Relaxed structures: SbZr on amorphous ZrO2

The learned potential PET-MAD made the oxide and the electrode by melting and quenching. DFT then relaxed the atoms toward forces of 0.1 eV/Å.

A periodic stack of oxide and electrode (O84Sb23Zr65), relaxed in r2SCAN:
172
Lattice="10.5 0 0 0 10.5 0 0 0 26.1315" pbc="T T T"
Zr 6.711 8.716 0.061
Zr 4.28 0.264 0.251
Zr 7.972 2.082 0.458
Zr 3.826 3.641 0.643
O 7.031 0.239 0.926
O 7.626 4.117 1.071
O 6.112 6.876 1.144
O 2.419 0.11 1.239
O 1.993 2.917 1.241
O 10.396 5.183 1.176
Zr 9.832 7.108 1.301
O 4.957 9.128 1.271
O 9.921 2.692 1.352
O 8.27 8.54 1.543
O 4.762 1.856 1.635
O 2.624 7.649 1.552
O 0.059 0.163 1.924
O 4.046 5.082 2.058
Zr 4.417 7.307 2.268
Zr 8.5 10.264 2.475
O 7.891 1.887 2.616
Zr 1.822 9.177 2.613
Zr 1.079 1.968 2.725
Zr 8.95 4.144 2.663
O 0.213 8.011 2.949
O 8.912 6.198 3.051
Zr 5.868 1.449 3.401
O 3.507 8.729 3.704
O 6.819 10.13 3.68
O 0.019 3.321 3.783
O 2.687 2.892 3.902
O 5.84 3.441 3.859
O 1.501 0.339 4.021
Zr 3.948 4.517 4.084
O 5.136 6.443 4.13
O 9.281 9.723 4.382
O 2.456 5.724 4.623
Zr 9.556 7.404 4.626
O 4.304 0.814 4.748
O 8.329 4.043 4.668
O 6.852 1.492 5.441
O 7.77 7.796 5.494
O 10.356 5.79 5.64
Zr 3.788 9.438 5.566
O 0.755 8.277 5.683
Zr 7.535 10.078 5.702
Zr 2.936 1.992 5.772
Zr 6.693 3.511 5.781
Zr 10.092 3.759 5.787
Zr 0.383 10.378 5.788
O 4.334 3.521 5.905
Zr 5.831 7.036 5.898
O 0.797 2.085 6.023
O 5.691 9.158 6.143
Zr 1.841 6.484 6.279
O 3.665 7.493 6.342
O 2.361 10.473 6.493
O 6.394 5.331 6.579
O 9.193 0.035 6.763
O 8.561 3.248 7.057
O 1.877 4.672 7.249
Sb 3.791 1.451 8.722
Sb 6.66 0.296 8.935
Zr 2.885 4.161 8.908
Zr 8.416 2.668 8.956
Sb 10.104 7.073 9.155
Sb 4.569 6.655 9.535
Sb 9.67 0.316 9.921
Sb 6.657 4.594 9.959
Zr 7.41 7.716 10.06
Sb 0.387 3.524 10.287
Sb 2.406 8.889 10.54
Zr 1.841 6.138 11.007
Zr 5.383 2.221 11.068
Zr 2.12 1.186 11.189
Zr 9.067 5.539 11.495
Zr 7.385 10.353 11.722
Zr 10.218 8.755 11.766
Sb 4.513 10.017 12.105
Sb 3.226 3.817 12.158
Zr 5.615 5.758 12.345
Sb 7.629 7.788 12.971
Sb 0.262 0.595 13.423
Zr 0.51 3.639 13.372
Sb 0.62 6.598 13.518
Sb 6.588 1.499 13.8
Sb 7.946 4.277 13.816
Zr 2.451 8.864 14.001
Zr 4.812 3.587 14.684
Sb 4.127 6.538 14.849
Zr 5.638 9.151 14.769
Zr 9.533 8.793 14.878
Sb 3.588 0.885 15.122
Zr 6.928 6.324 15.629
Zr 9.912 5.613 15.881
Sb 1.76 3.866 16.063
Zr 0.848 0.9 16.234
Zr 7.711 2.815 16.254
Sb 1.275 8.296 16.844
Sb 8.704 0.231 17.085
Sb 5.334 1.882 17.394
Sb 5.876 8.154 17.584
Zr 3.596 9.88 17.67
Zr 4.551 4.802 17.765
Zr 9.048 7.862 17.995
Sb 8.123 5.004 18.055
Zr 2.669 2.418 18.361
Zr 0.843 5.485 18.67
O 2.946 5.71 19.058
O 1.091 3.552 19.49
O 10.293 6.879 19.639
O 5.261 4.313 19.652
O 3.425 9.497 19.715
O 8.343 8.666 19.852
O 8.152 2.257 19.959
Zr 7.953 0.154 20.112
O 10.145 0.534 20.349
O 3.386 2.365 20.341
Zr 3.093 7.483 20.276
Zr 10.07 2.649 20.534
Zr 6.984 3.92 20.665
O 6.077 0.19 20.782
Zr 3.563 4.383 20.936
Zr 4.091 0.509 20.957
O 9.297 4.448 21.143
O 4.599 6.714 21.095
Zr 8.751 7.05 21.096
O 7.155 5.791 21.303
O 2.167 5.797 21.539
O 1.976 8.539 21.692
Zr 0.525 9.98 21.802
O 9.754 8.503 22.132
O 8.152 0.253 22.249
O 2.251 0.593 22.16
O 6.914 8.091 22.239
O 5.183 4.368 22.261
O 4.448 9.372 22.404
O 10.185 2.312 22.526
O 7.45 2.981 22.478
O 4.723 1.58 22.773
O 2.703 3.63 22.816
Zr 5.829 6.453 22.835
Zr 6.411 9.825 23.039
O 9.129 6.402 23.056
Zr 9.004 4.386 23.219
Zr 2.096 5.556 23.632
Zr 2.972 8.618 23.562
Zr 2.686 1.844 23.689
O 3.809 6.789 23.702
Zr 9.001 1.217 23.846
Zr 5.794 3.021 23.801
O 0.07 10.163 23.835
O 7.104 4.953 23.946
O 1.265 7.433 23.985
O 0.302 4.776 24.167
Zr 9.667 8.03 24.207
O 7.979 9.279 24.501
O 7.044 1.649 24.695
O 6.159 7.22 24.748
O 5.403 9.846 24.91
O 2.697 10.168 24.89
O 1.133 1.904 25.018
O 9.094 3.136 24.962
O 4.059 2.066 25.22
O 5.372 4.206 25.545
O 2.494 4.556 25.476
O 8.662 6.767 25.728
O 9.326 0.723 25.835
Zr 6.879 5.597 25.913
Zr 0.749 0.021 25.96
Zr 0.533 3.732 25.969
O 0.148 8.558 26.118

A periodic stack of oxide and electrode (O84Sb23Zr65), relaxed in r2SCAN:
172
Lattice="10.5 0 0 0 10.5 0 0 0 25.6754" pbc="T T T"
Zr 1.742 5.8 0.085
Zr 3.773 8.755 0.061
O 0.474 1.062 0.214
Zr 7.812 2.847 0.185
O 5.94 1.998 0.544
Zr 1.996 2.413 0.491
O 4.932 7.043 0.721
O 8.312 0.926 0.893
O 6.415 4.523 0.945
O 2.462 7.394 1.202
O 6.735 9.221 1.239
O 8.094 6.891 1.426
O 2.307 4.269 1.452
O 3.594 1.524 1.56
Zr 4.744 3.63 1.574
O 0.275 6.13 1.703
O 9.454 9.279 1.683
Zr 5.651 0.399 1.86
Zr 10.027 0.876 2.089
O 8.82 3.07 2.088
Zr 9.002 5.16 2.121
O 4.083 9.477 2.252
O 1.222 2.12 2.47
Zr 0.64 8.038 2.492
O 1.19 10.026 2.603
Zr 4.151 7.146 2.803
O 5.663 2.407 2.931
O 4.133 5.131 2.871
Zr 7.738 8.429 2.906
O 6.203 7.089 3.14
Zr 2.76 0.638 3.279
O 7.015 10.348 3.402
Zr 1.841 4.079 3.485
O 10.33 4.325 3.715
O 2.182 7.574 3.749
O 7.731 4.892 3.867
O 9.592 7.81 3.853
O 3.169 2.649 4.011
O 9.689 1.317 4.08
Zr 8.818 3.122 4.484
O 4.614 0.467 4.627
Zr 5.063 2.726 4.867
O 4.478 7.052 4.896
Zr 6.452 6.223 5.009
O 1.828 0.494 5.149
O 2.248 5.048 5.121
O 7.244 8.346 5.074
O 7.085 2.016 5.241
Zr 6.859 10.453 5.432
O 5.462 4.533 5.702
Zr 2.576 6.909 5.653
Zr 9.217 8.065 6.042
O 8.868 10.161 5.967
Zr 0.057 0.83 6.08
O 9.975 2.821 6.233
O 8.252 6.217 6.205
O 0.671 7.676 6.203
Zr 3.519 0.075 6.44
O 4.272 2.28 6.7
O 3 8.692 6.777
O 5.617 10.298 7.114
Zr 4.769 4.136 7.798
Zr 1.345 8.471 8.097
Zr 8.014 5.686 8.163
Sb 7.355 2.811 8.348
Zr 10.317 3.332 8.324
Sb 1.975 5.413 8.304
Sb 5.497 6.879 8.289
Sb 1.634 0.93 8.659
Zr 4.726 1.436 8.724
Zr 6.237 9.459 9.002
Sb 9.045 8.486 9.109
Zr 2.697 3.335 10.203
Zr 10.444 5.994 10.284
Zr 3.47 7.025 10.309
Zr 8.28 1.229 10.651
Sb 7.793 4.217 10.888
Zr 7.181 6.931 11.036
Zr 3.022 10.317 11.063
Sb 0.013 3.157 11.298
Zr 5.414 2.126 11.422
Sb 4.638 4.987 11.818
Sb 5.529 9.223 11.803
Sb 10.152 10.321 12.241
Sb 1.782 7.862 12.339
Sb 9.604 6.72 12.917
Sb 2.781 1.977 12.97
Zr 1.704 4.826 13.125
Sb 7.28 1.347 13.461
Zr 7.893 8.924 13.724
Zr 4.297 7.357 13.827
Zr 9.972 2.222 14.052
Sb 6.925 6.173 14.072
Zr 4.736 0.151 14.309
Zr 1.521 10.133 14.333
Zr 5.42 3.653 14.385
Zr 1.081 7.114 15.099
Sb 3.376 5.271 15.702
Zr 2.412 2.523 15.768
Sb 0.155 4.477 15.848
Sb 7.921 3.492 15.934
Sb 5.981 8.547 16.212
Sb 9.637 8.767 16.317
Zr 7.748 0.508 16.418
Sb 3.121 8.868 16.39
Sb 0.189 1.013 16.671
Sb 5.016 1.814 16.672
O 7.633 0.299 18.455
O 7.278 3.36 18.76
O 5.062 6.633 18.929
Zr 6.402 1.681 19.362
O 1.035 7.286 19.359
O 2.586 4.93 19.472
Zr 4.483 4.874 19.596
O 7.42 8.26 19.617
Zr 5.321 8.446 19.672
O 4.603 2.786 19.797
O 0.103 10.216 19.76
O 5.168 0.048 19.929
O 0.112 3.472 19.873
O 9.285 5.697 20.03
Zr 8.659 9.877 20.054
Zr 8.566 3.768 20.172
Zr 0.893 5.53 20.304
O 2.375 0.353 20.392
O 8.851 1.593 20.459
Zr 1.522 8.818 20.49
Zr 0.605 1.605 20.618
O 6.796 5.115 20.775
O 3.55 8.282 20.765
Zr 7.939 6.841 21.046
Zr 3.92 1.378 21.16
O 9.552 8.265 21.238
O 6.603 2.284 21.354
O 2.209 2.546 21.554
O 4.298 5.254 21.631
O 5.952 7.811 21.657
O 7.591 10.161 21.757
O 1.587 6.952 21.862
O 8.463 3.748 22.268
O 0.763 4.558 22.363
Zr 3.657 7.002 22.423
O 10.344 1.191 22.485
Zr 6.088 4.138 22.474
O 1.255 9.338 22.496
Zr 8.194 1.602 22.657
O 4.788 0.362 22.778
O 4.364 2.952 22.755
O 8.909 6.338 22.825
Zr 10.43 7.762 23.074
Zr 6.14 9.333 23.11
Zr 2.458 3.735 23.232
Zr 9.73 4.56 23.78
O 4.405 8.225 23.816
O 6.639 2.749 23.949
O 6.245 5.53 23.855
Zr 0.97 0.173 24.027
O 2.919 5.734 24.017
O 7.328 0.278 24.144
O 2.475 1.632 24.181
O 9.852 9.279 24.321
Zr 4.872 1.707 24.44
O 9.146 2.576 24.364
O 7.162 8.155 24.5
O 0.273 6.412 24.574
O 1.091 3.883 24.873
O 2.064 9.345 25.066
O 3.854 3.336 25.336
O 4.886 10.384 25.46
Zr 6.662 6.384 25.621
Zr 8.245 9.601 25.565
O 8.732 4.794 25.652

A periodic stack of oxide and electrode (O84Sb23Zr65), relaxed in r2SCAN:
172
Lattice="10.5 0 0 0 10.5 0 0 0 26.494" pbc="T T T"
O 4.394 2.355 0.144
O 2.374 0.245 0.332
Zr 6.831 5.615 0.343
Zr 3.557 7.337 0.421
O 4.836 8.987 0.428
Zr 8.899 8.968 0.47
Zr 9.703 3.952 0.66
O 8.33 2.238 0.846
O 0.959 2.609 0.86
O 7.346 7.725 1.139
O 1.854 8.171 1.099
Zr 6.274 2.144 1.206
O 0.605 5.166 1.249
O 10.386 10.443 1.197
O 5.145 6.396 1.435
O 6.119 4.112 1.717
O 9.856 7.813 1.789
O 7.806 10.103 1.926
O 5.207 0.628 2.015
O 3.102 3.784 1.988
O 8.301 5.259 2.021
Zr 5.941 9.137 2.197
Zr 1.702 9.932 2.258
Zr 0.988 6.66 2.504
O 3.047 6.679 2.706
Zr 9.065 1.067 2.768
Zr 4.369 5.09 2.812
O 2.748 1.274 2.855
O 9.722 3.096 2.853
Zr 1.385 2.869 3
Zr 8.348 7.142 3.086
O 3.917 9.172 3.163
O 7.219 2.009 3.273
O 0.474 0.712 3.487
Zr 7.601 4.032 3.556
O 6.431 7.785 3.618
O 1.541 4.735 3.794
O 1.418 8.563 3.767
Zr 4.182 0.544 4.046
O 10.106 6.475 3.979
O 5.621 4.062 4.056
O 6.185 10.294 4.39
O 8.717 8.557 4.564
O 7.731 5.728 4.672
Zr 3.256 7.666 4.667
O 4.073 5.761 4.833
O 8.99 1.031 4.935
O 4.809 2.041 5.338
O 1.247 2.607 5.257
O 2.628 0.223 5.382
Zr 7.066 1.339 5.49
Zr 0.522 0.514 5.614
Zr 6.772 8.558 5.596
O 7.538 3.422 5.713
O 1.632 6.786 5.713
O 4.817 8.325 5.727
Zr 1.329 4.766 5.759
Zr 10.085 7.568 5.78
Zr 4.964 4.164 5.982
O 3.017 4.046 6.626
O 10.036 5.352 6.552
O 0.109 9.314 6.617
Zr 2.966 1.902 6.678
Zr 8.005 5.25 6.72
O 8.148 7.273 6.733
O 7.332 10.222 6.74
O 5.985 5.263 7.338
Sb 2.909 8.419 8.142
Sb 5.461 2.221 8.322
Zr 7.158 10.348 8.804
Sb 1.224 1.429 8.887
Sb 5.589 8.021 9.297
Zr 3.988 0.084 9.495
Zr 5.26 5.119 9.468
Zr 0.49 9.119 9.473
Sb 2.427 5.738 10.015
Sb 8.063 4.512 10.108
Sb 8.5 8.129 10.423
Zr 2.978 2.971 10.806
Sb 8.845 0.693 11.127
Zr 6.258 2.021 11.061
Zr 10.336 5.973 11.252
Zr 3.3 8.245 11.297
Zr 1.101 0.617 11.775
Zr 6.243 9.433 11.991
Sb 3.904 0.6 12.27
Zr 6.943 6.51 12.253
Sb 5.075 4.239 12.501
Sb 0.584 3.504 12.575
Sb 0.882 8.292 12.648
Zr 8.064 3.749 13.103
Zr 2.54 5.678 13.231
Sb 7.075 1.016 13.711
Zr 8.919 9.203 13.707
Sb 4.774 7.668 13.896
Sb 9.205 6.241 14.139
Zr 3.011 2.614 14.16
Zr 2.71 9.66 14.489
Sb 0.464 0.892 14.808
Zr 5.196 5.126 15.288
Zr 0.027 3.8 15.429
Zr 5.505 9.778 15.88
Sb 7.736 4.204 16.031
Zr 8.402 1.293 16.182
Sb 2.522 4.898 16.233
Sb 5.435 2.241 16.352
Sb 8.19 8.886 16.725
Zr 2.708 2.003 17.253
Sb 5.828 7.199 17.418
Sb 3.075 9.565 17.42
Zr 0.237 9.873 17.545
Sb 10.403 2.235 18.042
O 3.146 2.194 19.477
O 7.906 4.891 19.518
O 0.021 9.633 19.521
O 1.056 4.54 19.832
O 2.143 7.638 19.956
O 4.668 8.997 20.024
Zr 3.605 0.258 20.187
O 4.059 5.432 20.172
Zr 6.216 5.417 20.235
Zr 2.694 3.946 20.502
Zr 9.627 4.567 20.479
O 9.841 6.573 20.527
O 7.817 0.118 20.711
Zr 9.825 0.845 20.713
O 8.628 2.611 20.818
Zr 3.732 7.367 21.024
Zr 0.485 8.041 21.015
O 5.341 0.744 21.184
O 6.265 7.173 21.151
Zr 6.326 9.324 21.184
O 6.055 3.849 21.572
O 2.487 10.05 21.592
Zr 7.01 1.927 21.726
O 0.614 2.134 21.739
O 10.261 9.83 21.965
O 2.3 4.261 22.458
O 2.212 7.394 22.506
O 9.662 4.518 22.576
O 4.682 8.638 22.581
O 4.595 5.998 22.906
O 10.055 7.615 23.014
O 7.303 8.916 23.005
O 8.448 1.015 23.164
Zr 0.686 3.298 23.354
O 7.354 5.787 23.448
Zr 2.648 9.317 23.526
O 6.411 2.385 23.616
Zr 6.021 7.372 23.572
Zr 9.262 9.481 23.68
Zr 5.771 4.298 23.833
Zr 2.768 5.851 24.056
Zr 9.386 6.058 24.054
O 3.903 0.087 24.323
O 0.817 5.239 24.424
O 0.901 10.029 24.421
O 3.926 4.119 24.579
O 1.822 2.375 24.89
O 3.154 7.766 24.89
Zr 7.88 1.846 25.003
O 9.792 2.757 25.158
O 8.864 7.993 25.188
O 5.709 6.471 25.363
O 9.092 0.111 25.514
O 6.753 3.801 25.65
Zr 0.614 0.951 25.903
O 6.417 0.854 26.046
O 8.804 5.387 25.972
Zr 4.319 0.345 26.179
O 2.868 5.564 26.225
Zr 2.809 3.513 26.377
